Relaxed point defects in BaTm2Te4 (Pnma)

Each is one defect in a periodic cell, named by the atoms that it adds and removes. Nearby atoms may have rearranged, and its site needn't be the most stable one. Unless it was free, the lattice is the bulk crystal's, which may come from another functional.

Ba in place of one Te atom (Ba13Te47Tm24, charge +2, atomic moments summing to 0.8 μB), loosely relaxed in r2SCAN+rVV10:
84
Lattice="0 -13.2104 0 -13.6049 0 0 0 0 -16.0109" pbc="T T T"
Te -11.995 -10.027 -15.607
Te -11.875 -5.508 -15.584
Te -11.992 -0.984 -15.607
Te -8.063 -9.886 -14.928
Te -8.061 -1.119 -14.931
Te -8.063 -5.504 -14.834
Tm -1.09 -5.505 -14.501
Tm -1.206 -9.871 -14.395
Tm -1.203 -1.138 -14.393
Tm -6.022 -12.107 -14.307
Tm -6.03 -7.647 -14.224
Tm -6.032 -3.354 -14.225
Te -4.091 -9.895 -13.483
Te -4.009 -5.503 -13.506
Te -4.09 -1.113 -13.486
Ba -10.388 -7.728 -13.303
Ba -10.388 -3.291 -13.304
Ba -10.381 -12.116 -13.11
Te -0.407 -12.108 -12.554
Te -0.362 -7.699 -12.569
Te -0.36 -3.307 -12.567
Te -7.187 -12.113 -11.519
Te -7.203 -7.719 -11.492
Te -7.204 -3.299 -11.49
Ba -3.567 -12.113 -10.731
Ba -3.554 -7.708 -10.731
Ba -3.552 -3.308 -10.732
Te -10.831 -5.508 -10.556
Te -10.826 -9.902 -10.486
Te -10.827 -1.117 -10.484
Tm -12.827 -12.114 -9.735
Tm -12.804 -7.703 -9.742
Tm -12.803 -3.315 -9.742
Tm -7.894 -9.917 -9.567
Tm -7.925 -5.51 -9.572
Tm -7.893 -1.1 -9.569
Te -1.228 -9.907 -9.228
Te -1.223 -5.507 -9.228
Te -1.227 -1.109 -9.228
Te -5.077 -9.904 -8.488
Te -5.089 -5.511 -8.507
Te -5.076 -1.114 -8.491
Te -8.481 -12.114 -7.573
Te -8.495 -7.709 -7.578
Te -8.495 -3.305 -7.58
Te -12.338 -12.114 -6.79
Te -12.336 -7.72 -6.786
Te -12.339 -3.293 -6.785
Tm -5.647 -12.114 -6.533
Tm -5.676 -7.681 -6.508
Tm -5.675 -3.335 -6.511
Tm -0.76 -9.914 -6.289
Tm -0.742 -5.506 -6.29
Tm -0.762 -1.096 -6.289
Te -2.745 -3.3 -5.552
Te -2.752 -12.109 -5.501
Te -2.745 -7.71 -5.548
Ba -9.982 -9.912 -5.323
Ba -9.989 -5.509 -5.301
Ba -9.982 -1.112 -5.318
Te -6.392 -9.912 -4.615
Te -6.377 -5.506 -4.553
Te -6.388 -1.107 -4.616
Te -13.177 -9.96 -3.454
Te -13.157 -5.507 -3.48
Te -13.174 -1.059 -3.454
Ba -3.261 -9.872 -2.821
Ba -3.077 -5.499 -2.827
Ba -3.261 -1.132 -2.819
Te -9.555 -7.74 -2.516
Te -9.558 -3.284 -2.514
Tm -7.252 -9.491 -1.838
Tm -7.573 -5.508 -1.779
Tm -7.259 -1.518 -1.844
Tm -12.487 -7.702 -1.565
Tm -12.487 -3.312 -1.562
Tm -13.228 -12.113 -1.448
Te -5.837 -12.11 -1.343
Te -5.358 -3.497 -1.152
Ba -9.653 -12.103 -1.076
Te -5.351 -7.516 -1.15
Te -1.674 -7.731 -0.474
Te -1.673 -3.277 -0.47
Te -2.201 -12.108 -0.298

Ba in place of one Te atom (Ba13Te47Tm24, charge +4), relaxed in r2SCAN+rVV10:
84
Lattice="0 -13.2104 0 -13.6049 0 0 0 0 -16.0109" pbc="T T T"
Te -11.971 -10.057 -15.615
Te -11.851 -5.506 -15.6
Te -11.976 -0.956 -15.606
Te -8.076 -9.896 -14.938
Te -8.072 -1.116 -14.935
Te -8.063 -5.506 -14.838
Tm -1.072 -5.507 -14.508
Tm -1.206 -9.879 -14.384
Tm -1.209 -1.132 -14.379
Tm -5.998 -12.109 -14.302
Tm -6.012 -7.637 -14.192
Tm -6.014 -3.371 -14.19
Te -4.096 -9.891 -13.472
Te -3.986 -5.506 -13.5
Te -4.095 -1.12 -13.469
Ba -10.409 -7.731 -13.293
Ba -10.405 -3.29 -13.288
Ba -10.404 -12.116 -13.056
Te -0.403 -12.109 -12.551
Te -0.354 -7.701 -12.585
Te -0.359 -3.31 -12.581
Te -7.181 -12.11 -11.528
Te -7.198 -7.728 -11.496
Te -7.199 -3.286 -11.494
Ba -3.569 -12.112 -10.711
Ba -3.556 -7.705 -10.712
Ba -3.553 -3.309 -10.712
Te -10.827 -5.507 -10.556
Te -10.829 -9.897 -10.464
Te -10.825 -1.118 -10.461
Tm -12.814 -7.695 -9.763
Tm -12.814 -3.317 -9.762
Tm -12.841 -12.113 -9.737
Tm -7.889 -9.918 -9.58
Tm -7.913 -5.508 -9.603
Tm -7.886 -1.093 -9.581
Te -1.23 -9.901 -9.23
Te -1.235 -5.506 -9.24
Te -1.231 -1.108 -9.228
Te -5.084 -9.902 -8.465
Te -5.094 -5.506 -8.48
Te -5.082 -1.112 -8.464
Te -8.48 -12.111 -7.577
Te -8.494 -7.688 -7.603
Te -8.492 -3.325 -7.605
Te -12.346 -12.11 -6.795
Te -12.369 -7.695 -6.801
Te -12.374 -3.319 -6.801
Tm -5.652 -12.112 -6.522
Tm -5.691 -7.685 -6.494
Tm -5.688 -3.328 -6.495
Tm -0.775 -9.915 -6.296
Tm -0.787 -5.507 -6.302
Tm -0.772 -1.094 -6.296
Te -2.759 -12.111 -5.484
Ba -10.03 -9.839 -5.484
Te -2.763 -7.729 -5.527
Te -2.759 -3.279 -5.528
Ba -10.02 -1.176 -5.491
Ba -9.993 -5.506 -5.342
Te -6.492 -9.934 -4.583
Te -6.497 -1.08 -4.583
Te -6.396 -5.504 -4.53
Te -13.111 -9.981 -3.467
Te -13.125 -5.503 -3.493
Te -13.101 -1.029 -3.464
Ba -3.245 -9.883 -2.814
Ba -3.018 -5.504 -2.827
Ba -3.246 -1.128 -2.812
Te -9.537 -7.818 -2.529
Te -9.533 -3.197 -2.525
Tm -7.184 -9.437 -1.777
Tm -7.581 -5.513 -1.775
Tm -7.178 -1.588 -1.776
Tm -12.484 -7.703 -1.564
Tm -12.482 -3.304 -1.559
Tm -13.271 -12.111 -1.426
Te -5.88 -12.114 -1.361
Ba -9.643 -12.124 -1.137
Te -5.303 -7.484 -1.114
Te -5.3 -3.537 -1.109
Te -1.651 -7.749 -0.477
Te -1.65 -3.262 -0.476
Te -2.246 -12.111 -0.29

Ba in place of one Te atom (Ba13Te47Tm24, charge +3, atomic moments summing to 0.3 μB), relaxed in r2SCAN+rVV10:
84
Lattice="0 -13.2104 0 -13.6049 0 0 0 0 -16.0109" pbc="T T T"
Te -11.999 -10.036 -15.605
Te -11.87 -5.507 -15.587
Te -12.001 -0.976 -15.603
Te -8.065 -9.891 -14.935
Te -8.062 -1.117 -14.936
Te -8.056 -5.504 -14.844
Tm -1.087 -5.506 -14.499
Tm -1.209 -9.871 -14.385
Tm -1.21 -1.141 -14.38
Tm -6.009 -12.108 -14.302
Tm -6.026 -7.648 -14.205
Tm -6.026 -3.357 -14.207
Te -4.092 -9.893 -13.479
Te -4.006 -5.505 -13.51
Te -4.093 -1.116 -13.476
Ba -10.388 -7.725 -13.29
Ba -10.389 -3.293 -13.289
Ba -10.39 -12.115 -13.087
Te -0.41 -12.109 -12.552
Te -0.362 -7.698 -12.57
Te -0.361 -3.313 -12.567
Te -7.185 -12.112 -11.524
Te -7.208 -7.719 -11.492
Te -7.207 -3.296 -11.491
Ba -3.562 -12.112 -10.722
Ba -3.547 -7.703 -10.725
Ba -3.547 -3.312 -10.725
Te -10.83 -5.508 -10.555
Te -10.827 -9.899 -10.479
Te -10.826 -1.115 -10.477
Tm -12.832 -12.112 -9.736
Tm -12.805 -7.699 -9.746
Tm -12.803 -3.315 -9.745
Tm -7.893 -9.917 -9.575
Tm -7.924 -5.507 -9.579
Tm -7.892 -1.097 -9.575
Te -1.226 -9.903 -9.23
Te -1.221 -5.505 -9.232
Te -1.225 -1.11 -9.23
Te -5.077 -9.9 -8.489
Te -5.092 -5.509 -8.503
Te -5.076 -1.116 -8.49
Te -8.476 -12.113 -7.579
Te -8.493 -7.705 -7.586
Te -8.493 -3.307 -7.585
Te -12.34 -12.113 -6.795
Te -12.343 -7.716 -6.791
Te -12.345 -3.298 -6.79
Tm -5.642 -12.113 -6.537
Tm -5.676 -7.684 -6.508
Tm -5.674 -3.332 -6.51
Tm -0.761 -9.913 -6.293
Tm -0.75 -5.506 -6.296
Tm -0.76 -1.098 -6.294
Te -2.749 -12.111 -5.502
Te -2.746 -7.712 -5.545
Te -2.744 -3.298 -5.547
Ba -9.99 -9.901 -5.379
Ba -9.988 -1.116 -5.367
Ba -10 -5.506 -5.336
Te -6.405 -9.916 -4.609
Te -6.401 -1.102 -4.614
Te -6.389 -5.506 -4.549
Te -13.157 -9.968 -3.455
Te -13.147 -5.506 -3.484
Te -13.154 -1.044 -3.454
Ba -3.242 -9.876 -2.828
Ba -3.059 -5.503 -2.831
Ba -3.244 -1.135 -2.827
Te -9.552 -7.771 -2.515
Te -9.555 -3.253 -2.518
Tm -7.228 -9.485 -1.831
Tm -7.572 -5.509 -1.786
Tm -7.237 -1.531 -1.84
Tm -12.496 -7.702 -1.564
Tm -12.497 -3.309 -1.562
Tm -13.259 -12.111 -1.435
Te -5.86 -12.113 -1.341
Ba -9.675 -12.113 -1.056
Te -5.342 -7.507 -1.134
Te -5.346 -3.503 -1.136
Te -1.676 -7.735 -0.471
Te -1.676 -3.277 -0.468
Te -2.229 -12.112 -0.287

Tm in place of one Te atom (Ba12Te47Tm25, charge +1), relaxed in r2SCAN+rVV10:
84
Lattice="0 -13.2104 0 -13.6049 0 0 0 0 -16.0109" pbc="T T T"
Te -11.856 -10.04 -15.636
Te -11.876 -5.507 -15.585
Te -11.848 -0.97 -15.643
Te -8.092 -9.936 -14.898
Te -8.092 -1.073 -14.895
Te -8.06 -5.504 -14.82
Tm -1.124 -9.921 -14.469
Tm -1.086 -5.501 -14.501
Tm -1.123 -1.086 -14.475
Tm -6.009 -12.105 -14.284
Tm -6.022 -7.677 -14.264
Tm -6.025 -3.324 -14.265
Te -4.041 -9.901 -13.521
Te -4.023 -5.503 -13.537
Te -4.037 -1.11 -13.536
Ba -10.4 -7.735 -13.321
Ba -10.398 -3.292 -13.316
Ba -10.391 -12.119 -12.974
Te -0.367 -12.109 -12.554
Te -0.362 -7.721 -12.594
Te -0.356 -3.278 -12.593
Te -7.179 -12.112 -11.487
Te -7.202 -7.735 -11.5
Te -7.206 -3.287 -11.504
Ba -3.556 -12.115 -10.771
Ba -3.568 -7.709 -10.778
Ba -3.562 -3.305 -10.781
Te -10.838 -5.511 -10.567
Te -10.839 -9.885 -10.441
Te -10.837 -1.133 -10.44
Tm -12.834 -7.688 -9.767
Tm -12.833 -3.331 -9.766
Tm -12.848 -12.114 -9.709
Tm -7.93 -5.51 -9.578
Tm -7.897 -9.912 -9.54
Tm -7.894 -1.108 -9.546
Te -1.246 -9.902 -9.256
Te -1.245 -1.113 -9.254
Te -1.258 -5.507 -9.239
Te -5.072 -9.903 -8.498
Te -5.099 -5.51 -8.523
Te -5.07 -1.115 -8.5
Te -8.508 -12.117 -7.553
Te -8.515 -7.712 -7.564
Te -8.517 -3.303 -7.567
Te -12.363 -12.112 -6.777
Te -12.35 -7.716 -6.813
Te -12.352 -3.301 -6.811
Tm -5.663 -12.114 -6.541
Tm -5.688 -7.682 -6.513
Tm -5.687 -3.334 -6.514
Tm -0.798 -9.9 -6.308
Tm -0.767 -5.508 -6.286
Tm -0.796 -1.108 -6.31
Te -2.771 -12.111 -5.521
Te -2.772 -7.703 -5.533
Te -2.773 -3.306 -5.54
Ba -10.007 -5.512 -5.296
Ba -10.035 -1.089 -5.252
Ba -10.03 -9.938 -5.247
Te -6.425 -9.923 -4.625
Te -6.4 -5.506 -4.563
Te -6.431 -1.095 -4.627
Te -13.235 -9.865 -3.51
Te -13.197 -5.506 -3.473
Te -13.231 -1.155 -3.514
Ba -3.241 -9.895 -2.786
Ba -3.142 -5.499 -2.772
Ba -3.247 -1.106 -2.788
Te -9.553 -7.719 -2.525
Te -9.555 -3.293 -2.524
Tm -7.404 -9.704 -1.869
Tm -7.408 -1.299 -1.865
Tm -7.578 -5.504 -1.764
Tm -12.869 -12.113 -1.646
Tm -12.469 -7.699 -1.569
Tm -12.469 -3.315 -1.565
Te -5.685 -12.106 -1.264
Te -5.47 -7.633 -1.202
Te -5.472 -3.376 -1.206
Tm -9.599 -12.104 -0.457
Te -1.658 -7.735 -0.473
Te -1.659 -3.273 -0.473
Te -1.911 -12.106 -0.422

Tm in place of one Te atom (Ba12Te47Tm25, charge +3, atomic moments summing to 1.3 μB), loosely relaxed in r2SCAN+rVV10:
84
Lattice="0 -13.2104 0 -13.6049 0 0 0 0 -16.0109" pbc="T T T"
Te -11.792 -10.103 -15.711
Te -11.785 -0.904 -15.708
Te -11.854 -5.506 -15.601
Te -8.075 -9.929 -14.833
Te -8.044 -5.507 -14.828
Te -8.067 -1.087 -14.829
Tm -1.097 -9.911 -14.463
Tm -1.061 -5.505 -14.512
Tm -1.099 -1.098 -14.459
Tm -5.925 -12.109 -14.256
Tm -5.992 -7.655 -14.224
Tm -5.995 -3.354 -14.226
Te -4.012 -9.893 -13.521
Te -3.986 -5.505 -13.518
Te -4.011 -1.118 -13.521
Ba -10.399 -7.72 -13.288
Ba -10.394 -3.298 -13.286
Ba -10.414 -12.114 -12.941
Te -0.359 -12.108 -12.568
Te -0.33 -7.726 -12.608
Te -0.33 -3.282 -12.608
Te -7.157 -12.113 -11.501
Te -7.183 -7.729 -11.493
Te -7.181 -3.286 -11.492
Ba -3.558 -12.112 -10.726
Ba -3.568 -7.712 -10.733
Ba -3.564 -3.304 -10.733
Te -10.827 -5.508 -10.553
Te -10.832 -9.883 -10.428
Te -10.829 -1.134 -10.428
Tm -12.824 -7.687 -9.767
Tm -12.824 -3.327 -9.768
Tm -12.841 -12.113 -9.713
Tm -7.886 -9.913 -9.554
Tm -7.914 -5.508 -9.587
Tm -7.884 -1.102 -9.555
Te -1.237 -9.901 -9.26
Te -1.249 -5.506 -9.261
Te -1.236 -1.11 -9.259
Te -5.08 -9.909 -8.475
Te -5.098 -5.509 -8.494
Te -5.077 -1.106 -8.475
Te -8.51 -12.112 -7.57
Te -8.513 -7.706 -7.586
Te -8.514 -3.308 -7.587
Te -12.377 -12.112 -6.782
Te -12.38 -7.712 -6.815
Te -12.381 -3.301 -6.817
Tm -5.682 -12.113 -6.52
Tm -5.699 -7.689 -6.5
Tm -5.698 -3.327 -6.502
Tm -0.815 -9.907 -6.313
Tm -0.794 -5.505 -6.303
Tm -0.814 -1.105 -6.312
Te -2.788 -12.11 -5.504
Te -2.782 -7.712 -5.526
Te -2.783 -3.297 -5.526
Ba -10.043 -9.889 -5.354
Ba -10.03 -5.506 -5.367
Ba -10.037 -1.125 -5.356
Te -6.475 -9.925 -4.604
Te -6.397 -5.506 -4.558
Te -6.475 -1.09 -4.605
Te -13.219 -9.895 -3.51
Te -13.204 -5.506 -3.493
Te -13.213 -1.115 -3.507
Ba -3.302 -9.897 -2.802
Ba -3.126 -5.504 -2.784
Ba -3.301 -1.11 -2.801
Te -9.587 -7.67 -2.583
Te -9.587 -3.344 -2.58
Tm -7.45 -9.573 -1.859
Tm -7.447 -1.443 -1.86
Tm -7.576 -5.507 -1.788
Tm -13.015 -12.108 -1.596
Tm -12.478 -7.695 -1.589
Tm -12.478 -3.317 -1.589
Te -5.934 -12.112 -1.284
Te -5.447 -7.606 -1.154
Te -5.446 -3.411 -1.156
Tm -9.302 -12.123 -0.492
Te -1.652 -7.752 -0.477
Te -1.651 -3.256 -0.476
Te -2.032 -12.111 -0.4

Tm in place of one Te atom (Ba12Te47Tm25, charge +5), loosely relaxed in r2SCAN+rVV10:
84
Lattice="0 -13.2104 0 -13.6049 0 0 0 0 -16.0109" pbc="T T T"
Te -11.882 -5.508 -15.569
Te -11.907 -9.894 -15.541
Te -11.906 -1.12 -15.541
Te -7.97 -5.507 -14.832
Te -7.979 -9.915 -14.702
Te -7.98 -1.096 -14.696
Tm -1.131 -9.877 -14.482
Tm -1.13 -1.131 -14.481
Tm -5.899 -7.692 -14.379
Tm -1.061 -5.505 -14.437
Tm -5.899 -3.32 -14.382
Tm -5.959 -12.11 -14.332
Te -3.963 -5.505 -13.506
Ba -10.408 -12.112 -13.417
Te -4.05 -9.928 -13.416
Ba -10.361 -7.663 -13.373
Ba -10.36 -3.356 -13.374
Te -4.05 -1.085 -13.418
Te -0.376 -12.108 -12.593
Te -0.341 -7.731 -12.521
Te -0.343 -3.275 -12.519
Te -7.1 -7.434 -11.583
Te -7.1 -3.579 -11.588
Te -7.474 -12.11 -11.032
Ba -3.57 -12.112 -10.722
Ba -3.56 -7.682 -10.731
Ba -3.556 -3.327 -10.734
Te -10.824 -9.881 -10.487
Te -10.828 -5.509 -10.517
Te -10.817 -1.135 -10.495
Tm -13.129 -12.104 -9.852
Tm -7.692 -9.43 -9.754
Tm -7.694 -1.583 -9.76
Tm -12.886 -7.604 -9.731
Tm -12.883 -3.403 -9.732
Tm -7.947 -5.505 -9.431
Te -1.271 -9.874 -9.14
Te -1.3 -5.503 -9.146
Te -1.264 -1.133 -9.141
Tm -9.789 -12.116 -9.045
Te -5.152 -9.973 -8.421
Te -5.118 -5.505 -8.415
Te -5.152 -1.037 -8.421
Te -8.541 -7.786 -7.518
Te -8.544 -3.221 -7.519
Te -11.938 -12.111 -6.988
Te -12.301 -7.673 -6.798
Te -12.3 -3.337 -6.797
Tm -5.676 -7.705 -6.413
Tm -5.677 -3.305 -6.415
Tm -5.32 -12.113 -6.299
Tm -0.704 -9.774 -6.208
Tm -0.765 -5.503 -6.197
Tm -0.702 -1.233 -6.21
Te -2.533 -12.109 -5.459
Te -2.763 -7.722 -5.495
Te -2.763 -3.283 -5.497
Ba -10.027 -5.504 -5.175
Ba -10.06 -9.804 -5.017
Ba -10.059 -1.204 -5.015
Te -6.502 -9.995 -4.597
Te -6.454 -5.505 -4.564
Te -6.511 -1.017 -4.596
Te -13.206 -9.936 -3.45
Te -13.227 -5.509 -3.437
Te -13.206 -1.082 -3.448
Ba -3.197 -9.905 -2.69
Ba -3.211 -5.502 -2.72
Ba -3.196 -1.101 -2.69
Te -9.583 -12.109 -2.417
Te -9.572 -7.693 -2.384
Te -9.571 -3.317 -2.383
Tm -7.561 -5.506 -1.75
Tm -7.586 -9.922 -1.688
Tm -7.588 -1.09 -1.685
Tm -12.515 -12.113 -1.486
Tm -12.522 -7.703 -1.52
Tm -12.523 -3.311 -1.519
Te -5.549 -7.729 -1.301
Te -5.551 -3.283 -1.303
Te -5.54 -12.111 -1.211
Te -1.727 -12.11 -0.421
Te -1.725 -7.691 -0.429
Te -1.727 -3.318 -0.426

Tm in place of one Te atom (Ba12Te47Tm25, charge -1), loosely relaxed in r2SCAN+rVV10:
84
Lattice="0 -13.2104 0 -13.6049 0 0 0 0 -16.0109" pbc="T T T"
Te -11.911 -1.116 -15.552
Te -11.91 -9.907 -15.54
Te -11.902 -5.501 -15.549
Te -8.072 -9.915 -14.759
Te -8.073 -5.504 -14.77
Te -8.078 -1.107 -14.774
Tm -1.168 -9.862 -14.559
Tm -1.162 -1.161 -14.558
Tm -1.112 -5.505 -14.479
Tm -6.054 -12.12 -14.232
Tm -6.049 -7.702 -14.232
Tm -6.056 -3.309 -14.242
Te -4.059 -9.913 -13.496
Te -4.043 -5.512 -13.513
Te -4.061 -1.118 -13.501
Ba -10.42 -12.127 -13.251
Ba -10.385 -7.718 -13.244
Ba -10.41 -3.297 -13.233
Te -0.489 -12.11 -12.743
Te -0.397 -7.726 -12.565
Te -0.401 -3.296 -12.562
Te -7.264 -12.116 -11.436
Te -7.219 -7.71 -11.438
Te -7.245 -3.301 -11.441
Ba -3.651 -12.134 -10.755
Ba -3.656 -3.353 -10.757
Ba -3.595 -7.721 -10.726
Te -10.861 -5.512 -10.494
Te -10.925 -10.002 -10.397
Te -10.922 -0.993 -10.285
Tm -13.251 -12.271 -10.027
Tm -12.862 -7.707 -9.753
Tm -12.879 -3.334 -9.732
Tm -7.963 -9.9 -9.53
Tm -7.936 -5.503 -9.506
Tm -7.946 -1.119 -9.512
Te -1.272 -9.948 -9.168
Te -1.271 -5.534 -9.197
Te -1.419 -1.247 -9.223
Te -5.129 -9.937 -8.452
Te -5.107 -5.519 -8.445
Te -5.142 -1.091 -8.443
Tm -11.404 -11.664 -7.826
Te -8.514 -7.706 -7.525
Te -8.509 -3.295 -7.509
Te -8.478 -12.106 -7.437
Te -12.302 -7.795 -6.816
Te -12.319 -3.267 -6.806
Tm -5.69 -7.717 -6.456
Tm -5.608 -12.114 -6.411
Tm -5.668 -3.309 -6.445
Tm -0.748 -5.5 -6.255
Tm -0.681 -1.009 -6.342
Tm -0.772 -9.918 -6.233
Te -2.707 -3.259 -5.569
Te -2.714 -12.111 -5.481
Te -2.74 -7.725 -5.536
Ba -10.041 -5.499 -5.255
Ba -9.876 -9.801 -5.063
Ba -9.998 -1.108 -5.147
Te -6.362 -9.91 -4.505
Te -6.412 -5.515 -4.533
Te -6.394 -1.107 -4.523
Te -13.156 -9.94 -3.491
Te -13.191 -5.521 -3.471
Te -13.17 -1.059 -3.517
Ba -3.245 -5.496 -2.803
Ba -3.218 -1.114 -2.773
Ba -3.218 -9.902 -2.742
Te -9.546 -3.313 -2.474
Te -9.53 -12.108 -2.429
Te -9.54 -7.663 -2.393
Tm -7.536 -9.903 -1.677
Tm -7.543 -5.49 -1.71
Tm -7.554 -1.106 -1.705
Tm -12.475 -3.3 -1.565
Tm -12.479 -12.118 -1.53
Tm -12.478 -7.719 -1.54
Te -5.539 -12.116 -1.159
Te -5.535 -7.697 -1.163
Te -5.534 -3.299 -1.171
Te -1.715 -12.12 -0.514
Te -1.709 -7.671 -0.515
Te -1.707 -3.342 -0.525

Tm in place of one Te atom (Ba12Te47Tm25, charge -3), relaxed in r2SCAN+rVV10:
84
Lattice="0 -13.2104 0 -13.6049 0 0 0 0 -16.0109" pbc="T T T"
Te -11.913 -9.91 -15.536
Te -11.9 -5.505 -15.546
Te -11.915 -1.099 -15.534
Te -8.104 -9.909 -14.783
Te -8.1 -5.501 -14.787
Te -8.106 -1.093 -14.784
Tm -1.153 -9.899 -14.508
Tm -1.114 -5.502 -14.489
Tm -1.155 -1.108 -14.516
Tm -6.094 -12.106 -14.23
Tm -6.097 -7.697 -14.233
Tm -6.098 -3.295 -14.237
Te -4.062 -5.498 -13.559
Te -4.083 -9.898 -13.537
Te -4.085 -1.104 -13.533
Ba -10.464 -12.11 -13.185
Ba -10.413 -7.718 -13.199
Ba -10.423 -3.291 -13.193
Te -0.504 -12.11 -12.601
Te -0.422 -7.708 -12.562
Te -0.424 -3.287 -12.564
Te -7.294 -12.109 -11.43
Te -7.269 -7.715 -11.435
Te -7.263 -3.296 -11.431
Ba -3.673 -12.113 -10.768
Ba -3.672 -7.671 -10.78
Ba -3.667 -3.333 -10.777
Te -10.901 -5.509 -10.453
Te -10.962 -10.036 -10.304
Te -10.956 -0.991 -10.316
Tm -13.321 -12.093 -9.742
Tm -12.916 -7.749 -9.72
Tm -12.92 -3.278 -9.719
Tm -8.015 -9.911 -9.479
Tm -7.963 -5.501 -9.497
Tm -8.016 -1.09 -9.476
Te -1.462 -1.218 -9.252
Te -1.481 -9.789 -9.24
Te -1.286 -5.509 -9.21
Te -5.157 -9.912 -8.471
Te -5.115 -5.506 -8.463
Te -5.156 -1.101 -8.474
Tm -11.358 -12.166 -7.846
Te -8.487 -7.692 -7.489
Te -8.488 -3.31 -7.486
Te -8.426 -12.108 -7.41
Te -12.296 -7.73 -6.805
Te -12.294 -3.266 -6.807
Tm -5.598 -12.113 -6.454
Tm -5.627 -7.719 -6.456
Tm -5.634 -3.294 -6.458
Tm -0.56 -10.095 -6.441
Tm -0.601 -0.945 -6.419
Tm -0.739 -5.508 -6.27
Te -2.674 -7.771 -5.581
Te -2.675 -3.244 -5.573
Te -2.678 -12.106 -5.527
Ba -10.021 -5.5 -5.235
Ba -9.907 -9.871 -5.136
Ba -9.909 -1.132 -5.122
Te -6.343 -9.911 -4.51
Te -6.374 -5.505 -4.533
Te -6.333 -1.1 -4.509
Te -13.141 -9.948 -3.525
Te -13.177 -5.507 -3.463
Te -13.15 -1.064 -3.517
Ba -3.162 -9.9 -2.806
Ba -3.2 -5.505 -2.817
Ba -3.17 -1.108 -2.795
Te -9.513 -12.11 -2.416
Te -9.53 -7.689 -2.434
Te -9.529 -3.324 -2.426
Tm -7.517 -9.909 -1.706
Tm -7.526 -5.509 -1.72
Tm -7.52 -1.108 -1.709
Tm -12.468 -7.73 -1.551
Tm -12.459 -12.11 -1.546
Tm -12.466 -3.284 -1.55
Te -5.516 -12.112 -1.16
Te -5.518 -7.705 -1.161
Te -5.52 -3.31 -1.165
Te -1.694 -12.107 -0.513
Te -1.693 -7.696 -0.506
Te -1.696 -3.315 -0.507

Tm in place of one Te atom (Ba12Te47Tm25, charge +2, atomic moments summing to 0.7 μB), loosely relaxed in r2SCAN+rVV10:
84
Lattice="0 -13.2104 0 -13.6049 0 0 0 0 -16.0109" pbc="T T T"
Te -11.866 -10.046 -15.635
Te -11.868 -5.506 -15.583
Te -11.859 -0.956 -15.629
Te -8.08 -9.972 -14.891
Te -8.089 -1.041 -14.899
Te -8.048 -5.502 -14.835
Tm -1.121 -9.92 -14.465
Tm -1.083 -5.505 -14.497
Tm -1.115 -1.09 -14.468
Tm -5.973 -12.11 -14.281
Tm -6.023 -3.327 -14.251
Tm -6.024 -7.675 -14.25
Te -4.04 -9.892 -13.521
Te -4.021 -5.504 -13.543
Te -4.036 -1.12 -13.525
Ba -10.378 -7.718 -13.293
Ba -10.382 -3.303 -13.292
Ba -10.421 -12.126 -12.965
Te -0.38 -12.109 -12.551
Te -0.368 -7.717 -12.587
Te -0.369 -3.291 -12.585
Te -7.178 -12.115 -11.496
Te -7.213 -7.728 -11.506
Te -7.209 -3.285 -11.504
Ba -3.561 -7.705 -10.763
Ba -3.559 -3.31 -10.764
Ba -3.563 -12.113 -10.748
Te -10.838 -5.509 -10.561
Te -10.839 -9.885 -10.441
Te -10.838 -1.135 -10.434
Tm -12.831 -7.686 -9.766
Tm -12.831 -3.331 -9.763
Tm -12.847 -12.113 -9.711
Tm -7.898 -9.913 -9.554
Tm -7.934 -5.506 -9.584
Tm -7.897 -1.104 -9.552
Te -1.241 -9.899 -9.251
Te -1.241 -1.113 -9.25
Te -1.252 -5.507 -9.235
Te -5.077 -9.895 -8.497
Te -5.108 -5.509 -8.519
Te -5.076 -1.122 -8.499
Te -8.511 -12.112 -7.561
Te -8.511 -7.709 -7.574
Te -8.514 -3.305 -7.572
Te -12.371 -12.113 -6.778
Te -12.358 -7.71 -6.815
Te -12.359 -3.305 -6.814
Tm -5.66 -12.113 -6.548
Tm -5.691 -7.684 -6.509
Tm -5.689 -3.333 -6.51
Tm -0.798 -9.896 -6.306
Tm -0.767 -5.507 -6.284
Tm -0.797 -1.116 -6.307
Te -2.77 -12.111 -5.518
Te -2.776 -7.7 -5.533
Te -2.776 -3.311 -5.533
Ba -10.04 -9.909 -5.284
Ba -10.021 -5.508 -5.312
Ba -10.042 -1.105 -5.278
Te -6.426 -9.932 -4.623
Te -6.396 -5.506 -4.56
Te -6.427 -1.086 -4.628
Te -13.214 -9.858 -3.516
Te -13.178 -5.504 -3.478
Te -13.22 -1.158 -3.517
Ba -3.235 -9.894 -2.786
Ba -3.154 -5.504 -2.773
Ba -3.236 -1.112 -2.787
Te -9.557 -7.722 -2.529
Te -9.556 -3.29 -2.526
Tm -7.396 -9.715 -1.87
Tm -7.395 -1.296 -1.876
Tm -7.57 -5.508 -1.78
Tm -12.874 -12.115 -1.666
Tm -12.472 -7.697 -1.571
Tm -12.472 -3.309 -1.566
Te -5.667 -12.112 -1.264
Te -5.469 -7.63 -1.18
Te -5.471 -3.38 -1.185
Tm -9.639 -12.1 -0.554
Te -1.663 -7.736 -0.47
Te -1.665 -3.277 -0.469
Te -1.922 -12.111 -0.403
